Relaxed structures from a DFT study of the reaction HfCl4 → HfCl3* + Cl* (dissociative adsorption) on Ru(0001), with a quarter layer of O in hcp hollows (2×2)

They can include metastable forms and reference structures, such as a clean host or a free molecule. Learned potentials proposed many of the starting structures, and made any amorphous part.

A slab (Cl4HfO4Ru64), relaxed in r2SCAN+rVV10 with the first 32 atoms held:
73
Lattice="10.788 0 0 -5.394 9.3427 0 0 0 25" pbc="T T F"
Ru 0 1.557 6
Ru 2.697 1.557 6
Ru 5.394 1.557 6
Ru 8.091 1.557 6
Ru -1.348 3.893 6
Ru 1.349 3.893 6
Ru 4.046 3.893 6
Ru 6.743 3.893 6
Ru -2.697 6.229 6
Ru 0 6.229 6
Ru 2.697 6.229 6
Ru 5.394 6.229 6
Ru -4.045 8.564 6
Ru -1.348 8.564 6
Ru 1.349 8.564 6
Ru 4.046 8.564 6
Ru 1.349 0.779 8.126
Ru 4.045 0.779 8.126
Ru 6.743 0.779 8.126
Ru 9.44 0.779 8.126
Ru 0 3.114 8.126
Ru 2.697 3.114 8.126
Ru 5.394 3.114 8.126
Ru 8.091 3.114 8.126
Ru -1.348 5.45 8.126
Ru 1.349 5.45 8.126
Ru 4.046 5.45 8.126
Ru 6.743 5.45 8.126
Ru -2.697 7.786 8.126
Ru 0 7.786 8.126
Ru 2.697 7.786 8.126
Ru 5.394 7.786 8.126
Ru -0.015 1.565 10.196
Ru 5.385 1.555 10.239
Ru -2.7 6.237 10.239
Ru 2.692 6.231 10.218
Ru 2.708 1.539 10.252
Ru 8.081 1.532 10.262
Ru -1.332 3.914 10.262
Ru 1.327 3.907 10.269
Ru 4.056 3.907 10.288
Ru 6.718 3.907 10.276
Ru -0.002 6.202 10.285
Ru 5.387 6.212 10.288
Ru -4.025 8.564 10.252
Ru -1.368 8.575 10.286
Ru 1.371 8.579 10.285
Ru 4.022 8.576 10.269
Ru 1.355 0.775 12.246
Ru 9.373 0.752 12.348
Ru 2.673 3.1 12.325
Ru 8.1 3.109 12.268
Ru -0.011 3.185 12.348
Ru 0.017 7.776 12.282
Ru 5.394 7.813 12.325
Ru 3.99 0.735 12.389
Ru 6.841 0.735 12.364
Ru 5.405 3.222 12.358
Ru -1.262 5.387 12.364
Ru 1.263 5.404 12.365
Ru 4.117 5.408 12.365
Ru 6.654 5.387 12.358
Ru -2.688 7.854 12.387
Ru 2.694 7.883 12.365
O 5.449 1.592 13.469
O -2.699 6.165 13.47
O 2.683 6.237 13.483
O 0.008 1.553 13.715
Cl 2.598 2.961 14.806
Cl 5.48 7.95 14.805
Cl -1.903 8.889 14.82
Hf 1.356 0.777 14.985
Cl 0.618 1.2 17.151

A slab (Cl4HfO4Ru64), relaxed in r2SCAN+rVV10 with the first 32 atoms held:
73
Lattice="10.788 0 0 -5.394 9.3427 0 0 0 25" pbc="T T F"
Ru 0 1.557 6
Ru 2.697 1.557 6
Ru 5.394 1.557 6
Ru 8.091 1.557 6
Ru -1.348 3.893 6
Ru 1.349 3.893 6
Ru 4.046 3.893 6
Ru 6.743 3.893 6
Ru -2.697 6.229 6
Ru 0 6.229 6
Ru 2.697 6.229 6
Ru 5.394 6.229 6
Ru -4.045 8.564 6
Ru -1.348 8.564 6
Ru 1.349 8.564 6
Ru 4.046 8.564 6
Ru 1.349 0.779 8.126
Ru 4.045 0.779 8.126
Ru 6.743 0.779 8.126
Ru 9.44 0.779 8.126
Ru 0 3.114 8.126
Ru 2.697 3.114 8.126
Ru 5.394 3.114 8.126
Ru 8.091 3.114 8.126
Ru -1.348 5.45 8.126
Ru 1.349 5.45 8.126
Ru 4.046 5.45 8.126
Ru 6.743 5.45 8.126
Ru -2.697 7.786 8.126
Ru 0 7.786 8.126
Ru 2.697 7.786 8.126
Ru 5.394 7.786 8.126
Ru -0.007 1.56 10.241
Ru 5.392 1.559 10.239
Ru -1.328 3.891 10.241
Ru 6.716 3.891 10.242
Ru -2.7 6.243 10.243
Ru 2.693 6.223 10.218
Ru -4.052 8.575 10.244
Ru -1.348 8.576 10.247
Ru 2.695 1.536 10.271
Ru 8.089 1.533 10.304
Ru 1.324 3.909 10.275
Ru 4.065 3.911 10.275
Ru 0.007 6.217 10.265
Ru 5.381 6.218 10.265
Ru 1.357 8.569 10.306
Ru 4.03 8.57 10.305
Ru 1.376 0.772 12.346
Ru 2.694 3.136 12.273
Ru 8.087 3.157 12.281
Ru -1.351 5.403 12.3
Ru 6.738 5.404 12.3
Ru -0.038 7.733 12.339
Ru 5.424 7.733 12.338
Ru -2.701 7.862 12.289
Ru 6.83 0.728 12.384
Ru 9.345 0.728 12.385
Ru 4.01 0.771 12.351
Ru 0.01 3.197 12.353
Ru 5.379 3.197 12.353
Ru 1.262 5.381 12.356
Ru 4.125 5.381 12.355
Ru 2.694 7.863 12.374
O -0.059 1.587 13.499
O 5.446 1.588 13.499
O 2.694 6.204 13.475
O -2.693 4.854 13.964
Cl -2.699 9.313 14.369
Hf -2.688 6.587 14.814
Cl 5.656 7.242 14.787
Cl -0.251 7.256 14.791
Cl -2.692 6.208 17.116

A slab (Cl4HfO4Ru64), relaxed in r2SCAN+rVV10 with the first 32 atoms held:
73
Lattice="10.788 0 0 -5.394 9.3427 0 0 0 25" pbc="T T F"
Ru 0 1.557 6
Ru 2.697 1.557 6
Ru 5.394 1.557 6
Ru 8.091 1.557 6
Ru -1.348 3.893 6
Ru 1.348 3.893 6
Ru 4.045 3.893 6
Ru 6.743 3.893 6
Ru -2.697 6.228 6
Ru 0 6.228 6
Ru 2.697 6.228 6
Ru 5.394 6.228 6
Ru -4.045 8.564 6
Ru -1.348 8.564 6
Ru 1.348 8.564 6
Ru 4.045 8.564 6
Ru 1.348 0.779 8.126
Ru 4.045 0.779 8.126
Ru 6.743 0.779 8.126
Ru 9.44 0.779 8.126
Ru 0 3.114 8.126
Ru 2.697 3.114 8.126
Ru 5.394 3.114 8.126
Ru 8.091 3.114 8.126
Ru -1.348 5.45 8.126
Ru 1.348 5.45 8.126
Ru 4.045 5.45 8.126
Ru 6.743 5.45 8.126
Ru -2.697 7.786 8.126
Ru 0 7.786 8.126
Ru 2.697 7.786 8.126
Ru 5.394 7.786 8.126
Ru -0.003 1.56 10.219
Ru 5.388 1.566 10.238
Ru -2.69 6.237 10.196
Ru 2.696 6.227 10.24
Ru 2.692 1.531 10.285
Ru 8.092 1.54 10.288
Ru -1.33 3.904 10.27
Ru 1.322 3.906 10.285
Ru 4.06 3.906 10.285
Ru 6.716 3.893 10.252
Ru 0.003 6.204 10.263
Ru 5.378 6.211 10.251
Ru -4.029 8.579 10.269
Ru -1.37 8.584 10.263
Ru 1.368 8.579 10.277
Ru 4.029 8.578 10.287
Ru 6.727 5.444 12.247
Ru 2.677 3.106 12.282
Ru 8.082 3.142 12.325
Ru -1.288 5.423 12.348
Ru -0.015 7.781 12.268
Ru 5.41 7.772 12.325
Ru -2.692 7.856 12.349
Ru 1.428 0.733 12.365
Ru 3.951 0.715 12.364
Ru 6.824 0.716 12.358
Ru 9.361 0.736 12.365
Ru -0.002 3.21 12.366
Ru 5.381 3.182 12.384
Ru 1.243 5.406 12.364
Ru 4.096 5.407 12.388
Ru 2.68 7.893 12.358
O 5.387 1.495 13.47
O 0.006 1.564 13.483
O 2.635 6.261 13.469
O -2.715 6.223 13.713
Cl 7.999 3.279 14.805
Cl 4.591 4.223 14.835
Cl 5.493 7.637 14.806
Hf 6.726 5.447 14.988
Cl -3.322 5.87 17.153

A slab (Cl4HfO4Ru64), relaxed in r2SCAN+rVV10 with the first 32 atoms held:
73
Lattice="10.788 0 0 -5.394 9.3427 0 0 0 25" pbc="T T F"
Ru 0 1.557 6
Ru 2.697 1.557 6
Ru 5.394 1.557 6
Ru 8.091 1.557 6
Ru -1.348 3.893 6
Ru 1.349 3.893 6
Ru 4.046 3.893 6
Ru 6.743 3.893 6
Ru -2.697 6.229 6
Ru 0 6.229 6
Ru 2.697 6.229 6
Ru 5.394 6.229 6
Ru -4.045 8.564 6
Ru -1.348 8.564 6
Ru 1.349 8.564 6
Ru 4.046 8.564 6
Ru 1.349 0.779 8.126
Ru 4.045 0.779 8.126
Ru 6.743 0.779 8.126
Ru 9.44 0.779 8.126
Ru 0 3.114 8.126
Ru 2.697 3.114 8.126
Ru 5.394 3.114 8.126
Ru 8.091 3.114 8.126
Ru -1.348 5.45 8.126
Ru 1.349 5.45 8.126
Ru 4.046 5.45 8.126
Ru 6.743 5.45 8.126
Ru -2.697 7.786 8.126
Ru 0 7.786 8.126
Ru 2.697 7.786 8.126
Ru 5.394 7.786 8.126
Ru -0.006 1.562 10.235
Ru 5.391 1.562 10.239
Ru -1.325 3.888 10.218
Ru 6.714 3.903 10.247
Ru -2.707 6.236 10.24
Ru 2.693 6.22 10.216
Ru 2.695 1.538 10.28
Ru 8.088 1.531 10.285
Ru 1.324 3.913 10.276
Ru 4.069 3.913 10.279
Ru 0.008 6.219 10.261
Ru 5.382 6.215 10.265
Ru -4.044 8.575 10.258
Ru -1.353 8.57 10.27
Ru 1.354 8.571 10.295
Ru 4.029 8.576 10.288
Ru 2.697 3.143 12.277
Ru 8.092 3.175 12.272
Ru -1.359 5.411 12.302
Ru 6.733 5.429 12.347
Ru -2.717 7.822 12.308
Ru -0.015 7.751 12.344
Ru 5.409 7.75 12.284
Ru 6.83 0.74 12.369
Ru 9.348 0.727 12.374
Ru 1.38 0.756 12.359
Ru 3.99 0.755 12.369
Ru 0.019 3.191 12.353
Ru 5.378 3.194 12.362
Ru 1.264 5.383 12.362
Ru 4.14 5.395 12.368
Ru 2.706 7.871 12.365
O -0.064 1.58 13.495
O 5.44 1.579 13.496
O 2.707 6.212 13.474
O -2.623 4.701 13.855
Cl -2.765 9.275 14.289
Cl 0.128 7.686 14.837
Hf -1.427 5.781 15.032
Cl -0.141 4.178 16.092
Cl -3.018 6.569 16.528

A slab (Cl4HfO4Ru64), relaxed in r2SCAN+rVV10 with the first 32 atoms held:
73
Lattice="10.788 0 0 -5.394 9.3427 0 0 0 25" pbc="T T F"
Ru 0 1.557 6
Ru 2.697 1.557 6
Ru 5.394 1.557 6
Ru 8.091 1.557 6
Ru -1.348 3.893 6
Ru 1.349 3.893 6
Ru 4.046 3.893 6
Ru 6.743 3.893 6
Ru -2.697 6.229 6
Ru 0 6.229 6
Ru 2.697 6.229 6
Ru 5.394 6.229 6
Ru -4.045 8.564 6
Ru -1.348 8.564 6
Ru 1.349 8.564 6
Ru 4.046 8.564 6
Ru 1.349 0.779 8.126
Ru 4.045 0.779 8.126
Ru 6.743 0.779 8.126
Ru 9.44 0.779 8.126
Ru 0 3.114 8.126
Ru 2.697 3.114 8.126
Ru 5.394 3.114 8.126
Ru 8.091 3.114 8.126
Ru -1.348 5.45 8.126
Ru 1.349 5.45 8.126
Ru 4.046 5.45 8.126
Ru 6.743 5.45 8.126
Ru -2.697 7.786 8.126
Ru 0 7.786 8.126
Ru 2.697 7.786 8.126
Ru 5.394 7.786 8.126
Ru -0.007 1.559 10.226
Ru 5.393 1.559 10.224
Ru -1.329 3.894 10.241
Ru 6.718 3.894 10.242
Ru -2.7 6.248 10.226
Ru 2.694 6.219 10.221
Ru -4.053 8.58 10.235
Ru -1.347 8.58 10.238
Ru 2.694 1.533 10.272
Ru 8.089 1.536 10.293
Ru 1.328 3.911 10.289
Ru 4.062 3.911 10.29
Ru 0.01 6.216 10.268
Ru 5.38 6.216 10.268
Ru 1.359 8.563 10.294
Ru 4.029 8.564 10.294
Ru -2.701 7.855 12.248
Ru 2.695 3.111 12.313
Ru -0.009 3.205 12.345
Ru 5.398 3.205 12.346
Ru 8.087 3.153 12.273
Ru -1.363 5.413 12.307
Ru 6.752 5.414 12.306
Ru -0.062 7.757 12.338
Ru 5.448 7.757 12.337
Ru 6.841 0.721 12.361
Ru 9.334 0.72 12.362
Ru 1.402 0.751 12.393
Ru 3.986 0.75 12.393
Ru 1.266 5.388 12.364
Ru 4.122 5.388 12.364
Ru 2.694 7.856 12.37
O -0.107 1.575 13.47
O 5.493 1.576 13.471
O 2.694 6.212 13.486
O -2.696 4.954 13.988
Cl 2.692 1.692 14.323
Hf -2.691 6.733 14.747
Cl -0.332 7.591 14.795
Cl 5.734 7.584 14.794
Cl -2.693 6.556 17.091

A slab (Cl4HfO4Ru64), relaxed in r2SCAN+rVV10 with the first 32 atoms held:
73
Lattice="10.788 0 0 -5.394 9.3427 0 0 0 25" pbc="T T F"
Ru 0 1.557 6
Ru 2.697 1.557 6
Ru 5.394 1.557 6
Ru 8.091 1.557 6
Ru -1.348 3.893 6
Ru 1.349 3.893 6
Ru 4.046 3.893 6
Ru 6.743 3.893 6
Ru -2.697 6.229 6
Ru 0 6.229 6
Ru 2.697 6.229 6
Ru 5.394 6.229 6
Ru -4.045 8.564 6
Ru -1.348 8.564 6
Ru 1.349 8.564 6
Ru 4.046 8.564 6
Ru 1.349 0.779 8.126
Ru 4.045 0.779 8.126
Ru 6.743 0.779 8.126
Ru 9.44 0.779 8.126
Ru 0 3.114 8.126
Ru 2.697 3.114 8.126
Ru 5.394 3.114 8.126
Ru 8.091 3.114 8.126
Ru -1.348 5.45 8.126
Ru 1.349 5.45 8.126
Ru 4.046 5.45 8.126
Ru 6.743 5.45 8.126
Ru -2.697 7.786 8.126
Ru 0 7.786 8.126
Ru 2.697 7.786 8.126
Ru 5.394 7.786 8.126
Ru -0.005 1.564 10.227
Ru 5.389 1.561 10.23
Ru 6.723 3.896 10.248
Ru -2.707 6.236 10.25
Ru 2.697 6.222 10.219
Ru -1.347 8.587 10.223
Ru 2.695 1.529 10.272
Ru 8.087 1.541 10.284
Ru -1.339 3.895 10.26
Ru 1.326 3.901 10.276
Ru 4.062 3.909 10.277
Ru 0.003 6.215 10.252
Ru 5.384 6.215 10.266
Ru -4.047 8.575 10.254
Ru 1.362 8.568 10.288
Ru 4.026 8.565 10.279
Ru 9.332 0.729 12.35
Ru 2.694 3.106 12.303
Ru 8.082 3.138 12.278
Ru -0.013 3.215 12.34
Ru 5.396 3.204 12.34
Ru 1.301 5.392 12.337
Ru 6.73 5.404 12.327
Ru -1.293 5.459 12.317
Ru -2.706 7.846 12.262
Ru -0.05 7.75 12.301
Ru 5.417 7.776 12.335
Ru 3.986 0.744 12.406
Ru 6.841 0.726 12.357
Ru 1.402 0.751 12.399
Ru 4.116 5.391 12.35
Ru 2.687 7.865 12.362
O -0.114 1.587 13.464
O 5.502 1.58 13.473
O 2.702 6.219 13.484
Cl 2.699 1.708 14.322
O 7.001 5.148 14.336
Cl -0.66 6.605 14.502
Hf -3.273 6.887 14.779
Cl 5.266 7.89 14.787
Cl -2.851 7.233 17.072

A slab (Cl4HfO4Ru64), relaxed in r2SCAN+rVV10 with the first 32 atoms held:
73
Lattice="10.788 0 0 -5.394 9.3427 0 0 0 25" pbc="T T F"
Ru 0 1.557 6
Ru 2.697 1.557 6
Ru 5.394 1.557 6
Ru 8.091 1.557 6
Ru -1.348 3.893 6
Ru 1.348 3.893 6
Ru 4.045 3.893 6
Ru 6.743 3.893 6
Ru -2.697 6.228 6
Ru 0 6.228 6
Ru 2.697 6.228 6
Ru 5.394 6.228 6
Ru -4.045 8.564 6
Ru -1.348 8.564 6
Ru 1.348 8.564 6
Ru 4.045 8.564 6
Ru 1.348 0.779 8.126
Ru 4.045 0.779 8.126
Ru 6.743 0.779 8.126
Ru 9.44 0.779 8.126
Ru 0 3.114 8.126
Ru 2.697 3.114 8.126
Ru 5.394 3.114 8.126
Ru 8.091 3.114 8.126
Ru -1.348 5.45 8.126
Ru 1.348 5.45 8.126
Ru 4.045 5.45 8.126
Ru 6.743 5.45 8.126
Ru -2.697 7.786 8.126
Ru 0 7.786 8.126
Ru 2.697 7.786 8.126
Ru 5.394 7.786 8.126
Ru -0.007 1.559 10.226
Ru 5.393 1.559 10.225
Ru -1.33 3.893 10.24
Ru 6.718 3.893 10.241
Ru -2.7 6.247 10.226
Ru 2.693 6.219 10.221
Ru -4.053 8.579 10.234
Ru -1.348 8.58 10.237
Ru 2.694 1.533 10.272
Ru 8.089 1.535 10.293
Ru 1.327 3.911 10.289
Ru 4.062 3.911 10.29
Ru 0.009 6.216 10.268
Ru 5.379 6.216 10.268
Ru 1.359 8.563 10.293
Ru 4.029 8.564 10.294
Ru -2.7 7.855 12.248
Ru 2.694 3.111 12.313
Ru -0.009 3.204 12.345
Ru 5.398 3.205 12.346
Ru 8.087 3.153 12.274
Ru -1.363 5.412 12.306
Ru 6.752 5.414 12.306
Ru -0.062 7.757 12.337
Ru 5.447 7.756 12.337
Ru 6.841 0.72 12.361
Ru 9.335 0.72 12.362
Ru 1.402 0.751 12.392
Ru 3.986 0.75 12.393
Ru 1.266 5.388 12.364
Ru 4.123 5.388 12.364
Ru 2.694 7.856 12.37
O -0.106 1.574 13.471
O 5.494 1.576 13.47
O 2.694 6.212 13.486
O -2.696 4.948 13.986
Cl 2.693 1.688 14.322
Hf -2.691 6.728 14.746
Cl -0.334 7.59 14.795
Cl 5.736 7.582 14.794
Cl -2.693 6.545 17.089
